Relaxed structures: P42/mnm GeO2(100) on Fd-3m Si(100)

7 cells of GeO2(100) on 6 of Si(100), with [01-1] along [001]; the film is strained by +3.7% and −3.6% in the plane and +0.1% along its normal. The learned potential PET-MAD placed the film on the substrate, for up to three pairs of terminations. DFT then relaxed up to 6 Å on each side of the interface, with the rest of the substrate held and the rest of the film rigid, and the same atoms of each slab alone.

The interface (Ge56H12O112Si102), relaxed in r2SCAN+rVV10:
282
Lattice="3.8403 3.8403 0 -11.5209 11.5209 0 0 0 56" pbc="T T F"
H -1.918 5.5 6.951
H 1.923 5.5 6.951
H -5.758 9.34 6.951
H -1.918 9.34 6.951
H -9.598 13.18 6.951
H -5.758 13.18 6.951
H -1.926 3.691 8.101
H 1.915 3.691 8.101
H -5.766 7.531 8.101
H -1.926 7.531 8.101
H -9.606 11.371 8.101
H -5.766 11.371 8.101
Si -1.921 2.223 8.325
Si 1.92 2.223 8.325
Si -5.761 6.063 8.325
Si -1.921 6.063 8.325
Si -9.601 9.904 8.325
Si -5.761 9.904 8.325
Si -0.001 1.895 9.616
Si -3.842 5.736 9.616
Si -0.001 5.736 9.616
Si -7.682 9.576 9.616
Si -3.842 9.576 9.616
Si -7.682 13.416 9.616
Si 0 3.818 10.972
Si -3.84 7.658 10.972
Si 0 7.658 10.972
Si -7.68 11.498 10.972
Si -3.84 11.498 10.972
Si -7.68 15.339 10.972
Si -1.92 3.842 12.328
Si 1.92 3.842 12.328
Si -5.761 7.683 12.328
Si -1.92 7.683 12.328
Si -9.601 11.523 12.328
Si -5.761 11.523 12.328
Si -1.92 1.92 13.683
Si 1.92 1.92 13.683
Si -5.76 5.76 13.683
Si -1.92 5.76 13.683
Si -9.601 9.601 13.683
Si -5.76 9.601 13.683
Si 0 1.92 15.041
Si -3.84 5.76 15.041
Si 0 5.76 15.041
Si -7.681 9.601 15.041
Si -3.84 9.601 15.041
Si -7.681 13.441 15.041
Si 0 0 16.398
Si -3.84 3.84 16.398
Si 0 3.84 16.398
Si -7.681 7.681 16.398
Si -3.84 7.681 16.398
Si -7.681 11.521 16.398
Si -1.92 3.84 17.756
Si 1.92 3.84 17.756
Si -5.76 7.681 17.756
Si -1.92 7.681 17.756
Si -9.601 11.521 17.756
Si -5.76 11.521 17.756
Si -1.92 1.92 19.114
Si 1.92 1.92 19.114
Si -5.76 5.76 19.114
Si -1.92 5.76 19.114
Si -9.601 9.601 19.114
Si -5.76 9.601 19.114
Si 0 1.92 20.472
Si -3.84 5.76 20.472
Si 0 5.76 20.472
Si -7.681 9.601 20.472
Si -3.84 9.601 20.472
Si -7.681 13.441 20.472
Si 0 0 21.829
Si -3.84 3.84 21.829
Si 0 3.84 21.829
Si -7.681 7.681 21.829
Si -3.84 7.681 21.829
Si -7.681 11.521 21.829
Si -1.92 3.84 23.187
Si 1.92 3.84 23.187
Si -5.76 7.681 23.187
Si -1.92 7.681 23.187
Si -9.601 11.521 23.187
Si -5.76 11.521 23.187
Si -1.92 1.92 24.545
Si 1.92 1.92 24.545
Si -5.76 5.76 24.545
Si -1.92 5.76 24.545
Si -9.601 9.601 24.545
Si -5.76 9.601 24.545
Si 0.005 1.903 25.82
Si -3.839 5.72 25.834
Si 0 5.738 25.927
Si -7.691 9.629 25.905
Si -3.853 9.604 25.963
Si -7.665 13.438 25.986
Si -0.022 3.742 27.206
Si -3.789 3.862 27.24
Si -3.845 7.578 27.206
Si 0.042 0.096 27.26
Si -7.727 7.751 27.312
Si -7.685 11.488 27.379
Si 1.9 3.891 28.507
Si -1.896 7.584 28.519
Si -1.887 3.795 28.649
Si -5.751 7.627 28.603
Si -5.763 11.519 28.803
Si -9.627 11.63 28.762
Si -2.613 9.478 29.641
Si -1.22 5.718 29.796
Si 1.203 5.718 29.82
Si -4.975 9.489 29.781
Si -6.526 13.517 29.87
Si -8.905 13.655 29.869
O -1.778 5.791 31.336
O -2.329 9.243 31.278
O 2.46 2.874 31.449
O -4.927 9.236 31.503
O -7.533 9.716 31.606
O -6.395 13.78 31.594
O -0.264 3.606 31.686
Ge 1.279 4.543 31.972
Ge -4.171 4.975 32.567
Ge -1.353 4.654 32.699
Ge -6.086 9.962 32.682
Ge -8.748 10.452 32.67
Ge -7.697 14.802 32.656
Ge -3.213 9.511 32.768
O 2.753 4.625 33.183
O -9.902 11.71 33.246
O 0.169 5.323 33.373
O -4.421 10.688 33.384
O -7.141 11.235 33.45
O -5.446 6.216 33.463
O -2.678 5.615 33.612
O -3.567 8.09 33.839
O -1.878 3.24 33.861
O -6.329 8.644 33.915
O 0.823 2.594 33.953
O -0.842 7.596 33.998
O -9.08 9.213 33.967
O -7.989 13.597 33.958
Ge -0.71 2.093 34.74
Ge 0.399 6.491 34.82
Ge -5.129 7.514 34.818
Ge -9.598 13.072 34.849
Ge -2.354 6.962 34.853
Ge -7.9 8.102 34.865
Ge -6.829 12.476 34.873
O 0.379 0.842 35.634
O 1.583 5.354 35.633
O -8.41 11.89 35.647
O -1.155 5.895 35.729
O -3.945 6.473 35.71
O -6.714 6.971 35.661
O -5.623 11.348 35.674
O -3.12 3.99 36.135
O -2.045 8.373 36.131
O -4.783 8.917 36.105
O -7.528 9.457 36.13
O 2.339 2.839 36.179
O -0.388 3.413 36.152
O -6.441 13.8 36.167
Ge 1.173 3.971 37.031
Ge -1.57 4.52 37.031
Ge -4.313 5.068 37.031
Ge -3.216 9.457 37.031
Ge -5.959 10.006 37.031
Ge -8.702 10.555 37.031
Ge -7.604 14.943 37.031
O 2.744 4.522 37.911
O 0 5.071 37.911
O -2.743 5.62 37.911
O -5.486 6.168 37.911
O -4.389 10.557 37.911
O -7.132 11.106 37.911
O -9.875 11.654 37.911
O 0.824 2.602 38.353
O -1.919 3.151 38.353
O -0.822 7.54 38.353
O -3.565 8.088 38.353
O -6.308 8.637 38.353
O -9.051 9.185 38.353
O -7.954 13.574 38.353
Ge -0.747 2.051 39.234
Ge 0.35 6.441 39.234
Ge -2.393 6.989 39.234
Ge -5.136 7.538 39.234
Ge -7.879 8.086 39.234
Ge -6.782 12.475 39.234
Ge -9.525 13.024 39.234
O 0.427 0.952 40.114
O 1.524 5.341 40.114
O -1.219 5.89 40.114
O -3.962 6.438 40.114
O -6.705 6.987 40.114
O -5.608 11.376 40.114
O -8.351 11.924 40.114
O 2.347 2.872 40.556
O -0.396 3.421 40.556
O -3.139 3.969 40.556
O -2.042 8.358 40.556
O -4.785 8.907 40.556
O -7.528 9.455 40.556
O -6.43 13.844 40.556
Ge 1.173 3.971 41.436
Ge -1.57 4.52 41.436
Ge -4.313 5.068 41.436
Ge -3.216 9.457 41.436
Ge -5.959 10.006 41.436
Ge -8.702 10.555 41.436
Ge -7.604 14.943 41.436
O 2.744 4.522 42.317
O 0 5.071 42.317
O -2.743 5.62 42.317
O -5.486 6.168 42.317
O -4.389 10.557 42.317
O -7.132 11.106 42.317
O -9.875 11.654 42.317
O 0.824 2.602 42.758
O -1.919 3.151 42.758
O -0.822 7.54 42.758
O -3.565 8.088 42.758
O -6.308 8.637 42.758
O -9.051 9.185 42.758
O -7.954 13.574 42.758
Ge -0.747 2.051 43.639
Ge 0.35 6.441 43.639
Ge -2.393 6.989 43.639
Ge -5.136 7.538 43.639
Ge -7.879 8.086 43.639
Ge -6.782 12.475 43.639
Ge -9.525 13.024 43.639
O 0.43 0.952 44.513
O 1.527 5.341 44.513
O -1.216 5.89 44.513
O -3.959 6.439 44.513
O -6.702 6.987 44.513
O -5.605 11.376 44.513
O -8.348 11.925 44.513
O 2.353 2.873 44.974
O -0.39 3.421 44.974
O -3.133 3.97 44.974
O -2.036 8.359 44.974
O -4.779 8.908 44.974
O -7.522 9.456 44.974
O -6.425 13.845 44.974
Ge 1.171 3.973 45.845
Ge -1.572 4.521 45.845
Ge -4.315 5.07 45.845
Ge -3.218 9.459 45.845
Ge -5.961 10.008 45.845
Ge -8.704 10.556 45.845
Ge -7.607 14.945 45.845
O 2.749 4.6 46.678
O 0.006 5.149 46.678
O -2.737 5.697 46.678
O -5.48 6.246 46.678
O -4.383 10.635 46.678
O -7.126 11.183 46.678
O -9.869 11.732 46.678
O 0.862 2.761 47.249
O -1.881 3.309 47.249
O -0.784 7.698 47.249
O -3.527 8.247 47.249
O -6.27 8.796 47.249
O -9.013 9.344 47.249
O -7.916 13.733 47.249
Ge -0.794 1.987 48.028
Ge 0.304 6.376 48.028
Ge -2.439 6.924 48.028
Ge -5.183 7.473 48.028
Ge -7.926 8.022 48.028
Ge -6.828 12.41 48.028
Ge -9.571 12.959 48.028
O 0.466 1.21 49.02
O 1.563 5.599 49.02
O -1.18 6.147 49.02
O -3.923 6.696 49.02
O -6.666 7.245 49.02
O -5.569 11.634 49.02
O -8.312 12.182 49.02
